Relaxed structures: amorphous Fe78B13Co9

A learned potential made each cell by melting and quenching, and DFT then relaxed it at 0 K.

A cell of the glass, with its volume free (13 B, 9 Co and 78 Fe atoms), relaxed in r2SCAN:
100
Lattice="10.3466 0 0 0 10.3466 0 0 0 10.3466" pbc="T T T"
Fe 2.184 0.845 0.115
Fe 1.851 3.343 0.167
Fe 2.863 5.801 0.211
Fe 4.616 3.498 0.264
Fe 10.164 0.968 0.381
B 0.861 9.403 0.409
Fe 7.864 0.11 1.148
Co 5.883 1.483 1.095
Fe 6.881 4.029 1.068
Fe 9.353 6.825 1.06
Fe 4.605 7.376 1.101
Fe 9.427 3.234 1.19
Fe 4.16 9.926 1.352
Fe 6.994 6.397 1.531
Fe 1.211 7.457 1.462
B 5.121 5.249 1.564
B 8.087 8.341 1.555
Fe 3.586 1.89 1.922
Fe 0.884 4.92 1.876
B 8.767 5.101 1.893
B 2.949 8.244 2.08
Fe 1.861 9.976 2.075
Co 3.282 4.268 2.233
Fe 6.202 8.856 2.167
Fe 1.334 2.365 2.396
Fe 9.919 9.074 2.502
Fe 9.602 1.19 2.802
Fe 5.409 3.352 2.813
Fe 7.517 2.257 2.87
Fe 2.698 6.432 3.201
Fe 5.461 0.667 3.251
Fe 5.411 6.714 3.343
Fe 10.195 6.464 3.419
Fe 9.636 3.824 3.525
Fe 7.322 4.879 3.516
Co 7.927 7.465 3.454
B 0.953 0.229 3.723
Fe 4.122 8.771 3.672
Fe 7.809 10.111 3.74
Fe 2.967 0.539 4.062
Fe 1.82 4.248 4.082
Fe 1.561 8.487 4.138
Fe 3.819 2.658 4.478
Co 0.724 2.037 4.627
Fe 4.857 4.808 4.666
Fe 6.154 8.899 4.992
Fe 9.842 10.205 4.959
B 4.718 0.015 5.13
Fe 8.654 2.127 5.131
Co 6.262 1.517 5.236
Fe 8.867 5.539 5.386
Fe 1.21 6.321 5.424
Fe 6.684 6.579 5.406
Fe 3.879 6.957 5.387
Fe 9.218 7.954 5.435
Fe 0.228 4.012 5.88
Fe 6.937 4.105 5.868
Fe 1.544 0.122 6.053
Fe 2.994 4.825 6.218
Fe 2.158 2.642 6.341
Fe 3.496 9.055 6.289
Fe 7.962 10.225 6.309
Fe 3.848 1.132 6.606
Fe 4.915 3.218 6.784
Fe 0.987 8.27 6.783
B 9.942 9.888 6.979
Co 10.175 1.657 7.126
Fe 5.778 0.019 7.188
Fe 5.217 5.772 7.154
Fe 7.464 2.07 7.374
Co 8.839 4.022 7.392
Co 6.583 8.23 7.448
Fe 10.133 6.119 7.506
Fe 7.634 6.139 7.721
B 2.017 1.087 7.772
Fe 2.376 6.465 7.898
Fe 8.956 8.36 7.904
Fe 1.257 4.036 8.119
B 2.479 8.535 8.186
Fe 6.548 4.021 8.541
Fe 3.785 4.521 8.604
Fe 3.634 10.184 8.647
Co 3.161 2.327 8.749
Fe 4.541 7.734 8.668
Fe 0.768 10.026 8.662
Fe 8.232 0.202 8.8
Fe 5.495 1.802 8.793
B 1.064 1.914 8.976
Fe 9.648 2.926 9.182
B 9.17 6.886 9.325
Fe 0.778 7.674 9.3
Fe 5.629 5.799 9.831
Fe 8.289 5.087 9.912
Fe 0.379 5.37 9.885
Fe 7.195 7.774 9.902
Fe 5.839 9.894 9.864
Fe 7.6 2.205 10.093
B 4.195 1.23 10.273
Fe 2.745 8.643 10.262
Fe 9.319 8.908 10.299

A cell of the glass, with its volume free (13 B, 9 Co and 78 Fe atoms), relaxed in r2SCAN:
100
Lattice="10.3536 0 0 0 10.3536 0 0 0 10.3536" pbc="T T T"
Fe 3.819 2.736 0.014
Fe 1.383 1.62 0.128
Fe 9.192 2.413 0.213
Fe 5.638 8.635 0.224
Fe 3.482 0.05 0.45
Fe 7.95 4.85 0.351
Fe 7.284 0.713 0.614
Fe 10.348 8.307 0.661
Fe 1.261 6.046 0.95
Fe 1.681 3.731 1.126
Fe 5.477 4.468 1.391
B 3.392 4.783 1.437
Fe 4.182 6.863 1.444
Fe 6.577 6.614 1.467
Fe 7.834 8.874 1.548
B 5.694 10.141 1.639
Fe 5.196 1.777 1.678
B 2.766 1.539 1.808
Fe 7.541 2.845 1.845
Fe 9.038 6.653 1.833
Fe 1.444 10.172 1.926
Fe 9.801 4.136 2.011
Fe 9.182 0.469 2.212
Fe 2.218 7.936 2.428
Fe 0.694 2.159 2.632
Co 3.527 3.134 2.641
Fe 5.718 8.461 2.872
Fe 3.978 10.259 3.002
Fe 7.802 5.05 3.115
Co 0.52 5.902 3.121
Fe 10.304 8.452 3.139
Fe 3.039 5.592 3.197
Fe 6.816 0.774 3.291
B 7.357 7.213 3.255
Fe 6.109 3.416 3.61
Fe 8.792 2.551 3.854
Fe 5.529 5.869 3.858
Fe 8.033 9.1 4.029
Fe 2.347 1.382 4.119
Co 3.938 7.681 4.112
Fe 0.149 0.32 4.164
Fe 1.692 3.969 4.191
B 3.938 3.928 4.381
Fe 8.943 6.907 4.544
Fe 2.098 9.287 4.545
Fe 4.778 1.849 4.655
Fe 9.756 4.638 4.845
Fe 1.431 6.963 4.945
Fe 5.519 9.956 5.049
Fe 6.451 7.741 5.269
Fe 8.605 0.44 5.51
Fe 0.348 2.451 5.458
Fe 3.333 5.455 5.682
Co 10.118 8.775 5.657
Fe 7.271 2.441 5.797
Fe 5.361 3.974 5.819
Fe 7.621 5.346 5.963
Fe 3.375 0.352 6.099
Fe 2.944 2.813 6.203
Fe 3.979 8.343 6.28
Fe 1.071 0.474 6.541
Fe 1.194 4.454 6.735
Fe 5.411 6.16 6.743
Fe 10.078 6.381 6.664
B 9.415 1.654 6.849
B 1.797 6.399 6.868
Fe 8.174 7.979 6.936
Fe 6.867 10.175 6.958
Fe 9.223 3.683 7.131
Fe 1.618 8.428 7.205
Fe 5.375 1.928 7.344
B 4.864 10.132 7.363
Co 9.493 10.125 7.718
Fe 4.193 4.108 7.892
B 7.047 6.472 7.893
Co 6.725 4.205 7.98
Fe 3.451 6.596 7.979
Fe 5.793 8.236 8.129
Fe 3.123 1.336 8.389
Fe 7.948 1.624 8.414
Co 0.331 1.977 8.39
Fe 8.772 5.632 8.44
Fe 9.969 8.067 8.643
Fe 3.607 9.185 8.618
Fe 1.154 6.172 8.848
Fe 2.059 3.641 8.87
B 8.363 3.597 9.051
Fe 1.378 10.005 9.136
Fe 7.696 9.51 9.15
Fe 5.474 0.49 9.348
Fe 5.769 6.089 9.452
B 5.209 4.195 9.647
Fe 10.324 4.29 9.724
B 4.254 7.415 9.672
Fe 7.895 7.32 9.853
Co 6.518 2.761 9.991
Co 3.462 5.373 9.96
Fe 9.633 0.108 10.168
B 9.761 6.338 10.171
Fe 2.361 8.005 10.227

A cell of the glass, with its volume free (13 B, 9 Co and 78 Fe atoms), relaxed in r2SCAN:
100
Lattice="10.354 0 0 0 10.354 0 0 0 10.354" pbc="T T T"
Fe 3.677 0.103 0.193
Fe 3.091 5.171 0.18
Fe 0.147 1.695 0.27
Fe 7.31 8.443 0.291
Fe 5.26 6.414 0.457
B 5.221 4.176 0.638
Fe 0.778 6.742 0.812
Fe 1.106 9.22 1.043
Fe 9.23 3.623 1.487
Fe 8.711 5.988 1.481
Fe 5.036 8.793 1.487
Fe 4.196 2.346 1.748
Fe 6.644 2.459 1.662
Co 1.961 0.795 1.833
Fe 3.104 7.024 1.783
Fe 9.25 8.37 1.878
B 2.983 9.103 1.934
Fe 7.43 10.275 1.929
B 5.402 0.501 1.984
Co 6.536 5.104 2.108
B 8.807 1.611 2.161
Fe 1.739 3.138 2.248
Fe 4.042 4.689 2.315
B 0.223 1.717 2.361
Fe 1.392 5.378 2.52
Fe 6.886 7.562 2.51
B 4.966 6.581 2.64
B 10.263 6.78 2.789
Co 3.734 0.2 3.175
B 5.569 3.573 3.25
Fe 1.465 8.171 3.226
Fe 9.892 10.26 3.223
B 7.941 9.161 3.545
Fe 7.664 3.531 3.557
Fe 9.607 4.942 3.567
Fe 5.615 1.606 3.742
Fe 4.195 8.116 3.808
Fe 9.908 2.586 4.022
Co 5.978 9.718 4.035
Fe 7.886 1.105 4.118
Fe 3.111 5.945 4.166
Fe 9.036 7.599 4.249
Fe 1.677 1.261 4.301
Fe 3.722 3.077 4.29
Fe 5.543 5.388 4.376
Fe 1.412 4.063 4.648
Fe 0.559 6.416 4.878
Fe 6.605 7.54 4.857
B 2.196 7.602 5.165
Fe 0.428 9.015 5.283
Fe 2.921 9.507 5.276
Fe 6.223 3.127 5.355
Fe 7.975 5.488 5.38
Fe 8.119 9.471 5.571
Fe 9.714 0.83 5.755
Fe 4.252 0.976 5.811
B 0.534 2.503 5.989
Fe 4.044 7.399 6.093
Fe 8.706 3.078 6.16
Co 6.915 1.06 6.306
Fe 4.227 4.792 6.3
Fe 2.516 2.851 6.376
Fe 5.671 9.195 6.457
Fe 2.122 5.771 6.551
Fe 1.539 0.502 6.743
B 6.255 4.299 6.947
Fe 5.973 6.328 6.903
Fe 7.837 7.692 7.029
Fe 10.003 6.75 7.127
Fe 4.85 2.75 7.264
Co 0.262 4.46 7.346
Fe 1.719 8.116 7.269
Fe 9.802 9.287 7.528
Fe 7.95 4.924 7.789
Fe 3.51 9.464 7.811
Fe 9.247 1.155 8.134
Co 5.322 0.58 8.199
Fe 7.021 2.55 8.217
Fe 3.176 1.454 8.315
Fe 0.93 2.419 8.299
Fe 7.449 9.852 8.33
Fe 2.863 4.064 8.415
Fe 3.897 6.61 8.358
Fe 5.357 4.678 8.82
Fe 1.495 6.118 8.853
B 8.636 8.079 8.924
Co 9.229 3.42 9.093
Fe 6.974 6.713 9.114
Fe 5.309 8.609 9.225
Fe 1.361 10.292 9.158
Fe 0.282 8.087 9.369
Fe 9.359 5.992 9.486
Co 4.863 2.538 9.795
Fe 2.862 8.086 9.991
Fe 9.247 9.866 10.152
Fe 6.147 0.417 10.349
Fe 8.148 1.685 10.347
Fe 0.771 4.229 10.268
Fe 7.294 4.282 10.269
Fe 2.457 2.398 10.35

A cell of the glass, with its volume free (13 B, 9 Co and 78 Fe atoms), relaxed in r2SCAN:
100
Lattice="10.3304 0 0 0 10.3304 0 0 0 10.3304" pbc="T T T"
Fe 1.399 3.39 0.236
Fe 8.324 0.481 0.478
Fe 5.393 6.153 0.483
Fe 2.118 9.217 0.51
B 2.59 0.961 0.588
B 1.357 5.59 0.578
Fe 0.515 1.2 0.736
Fe 5.656 1.927 0.728
Fe 9.147 2.845 0.798
Fe 6.966 3.899 0.934
Fe 7.921 6.118 0.948
Fe 2.892 6.764 0.966
Fe 0.175 7.439 1.013
Fe 4.211 4.18 1.158
B 0.07 9.585 1.299
Co 4.488 8.36 1.434
Fe 8.529 8.661 1.469
Fe 10.038 5.006 1.675
Fe 6.345 10.052 1.774
Fe 4.023 0.235 2.099
Fe 2.838 2.395 2.075
Co 2.033 4.582 2.305
Fe 6.487 7.453 2.384
Fe 1.629 0.272 2.569
Fe 9.465 0.676 2.619
Fe 7.337 1.86 2.579
Fe 6.034 4.955 2.861
Fe 4.04 6.32 2.938
Fe 1.281 6.684 2.904
Fe 8.313 4.073 2.988
Fe 0.329 2.95 3.063
Fe 8.931 6.832 3.136
Fe 5.017 2.571 3.199
B 3.78 4.252 3.253
Co 2.739 8.584 3.407
Fe 0.08 8.85 3.417
Fe 7.859 9.413 3.692
Fe 5.162 8.775 3.876
Co 3.358 0.613 4.285
B 5.615 6.636 4.253
B 6.958 7.723 4.443
Fe 5.934 0.787 4.46
Fe 2.72 2.845 4.497
Co 0.664 1.043 4.552
Fe 2.099 5.132 4.604
Fe 8.623 1.402 4.749
B 9.042 3.391 4.733
Fe 9.929 5.175 4.674
Fe 6.789 3.178 4.813
Fe 4.826 4.794 4.992
Fe 7.443 5.531 4.969
Fe 0.692 7.127 5.24
Fe 3.625 7.111 5.258
Co 8.701 7.596 5.39
Fe 1.756 9.158 5.525
Fe 0.621 3.17 5.796
Fe 6.905 9.511 5.882
Fe 9.558 9.71 5.937
Fe 4.618 2.399 6.047
Fe 4.21 9.506 5.96
Fe 6.025 7.162 6.272
Fe 2.064 1.009 6.366
Fe 3.112 4.482 6.565
B 5.507 0.592 6.653
Fe 7.276 1.628 6.658
Co 8.696 3.627 6.69
Fe 6.394 4.23 7.142
Co 0.733 5.16 7.109
Fe 8.734 5.954 7.189
Fe 2.389 6.828 7.233
B 4.251 7.872 7.249
Fe 9.903 1.323 7.27
B 0.819 9.93 7.367
Fe 0.172 7.933 7.454
Fe 7.987 8.269 7.549
Fe 4.586 5.824 7.722
Co 3.789 0.889 7.819
Fe 2.146 2.901 7.861
B 4.258 3.422 7.969
Fe 2.609 9.166 8.11
Fe 5.622 9.317 8.083
Fe 8.003 0.105 8.408
Fe 5.697 1.776 8.478
Fe 10.187 3.258 8.6
Fe 6.606 6.617 8.679
Fe 1.561 0.913 8.998
Fe 7.861 2.431 9.016
Fe 8.03 4.766 9.203
Fe 2.885 4.98 9.277
B 9.643 1.305 9.384
Fe 5.54 4.09 9.427
Fe 1.499 7.23 9.38
Fe 4.11 7.719 9.376
Fe 10.266 9.474 9.387
Fe 10.27 5.429 9.455
Fe 8.903 7.425 9.489
B 6.427 0.277 9.832
Fe 3.598 2.432 9.794
Fe 4.328 10.229 10.016
Fe 6.598 8.47 10.226
